Relaxed structures: P6422 TaSi2(0001) on P63/mmc Ru(0001)

1 cell of TaSi2(0001) on 3 of Ru(0001), with [2-1-10] along [1-100]; the film is strained by −1.9% and −1.9% in the plane and +0.9% along its normal. The learned potential PET-MAD placed the film on the substrate, for up to three pairs of terminations. DFT then relaxed up to 6 Å on each side of the interface, with the rest of the substrate held and the rest of the film rigid, and the same atoms of each slab alone.

The strained slab of P6422 TaSi2(0001) alone (12 Si and 6 Ta atoms), relaxed in r2SCAN+rVV10:
18
Lattice="0 4.6751 0 -4.0487 -2.3375 0 0 0 25.6" pbc="T T F"
Si -0.127 1.513 7.181
Si -1.379 3.841 7.182
Ta -2.777 1.508 7.357
Si -3.425 -1.941 9.467
Si -2.132 0.28 9.467
Ta -0.754 2.676 9.487
Si -3.422 0.297 11.678
Ta -0.754 0.339 11.683
Si -2.136 2.718 11.678
Si -1.484 -0.825 13.896
Ta -2.778 1.506 13.897
Si -0.025 1.502 13.898
Si -3.419 -1.946 16.078
Si -2.134 0.285 16.074
Ta -0.754 2.676 16.082
Ta -0.753 0.341 18.2
Si -3.412 0.353 18.299
Si -2.145 2.672 18.306
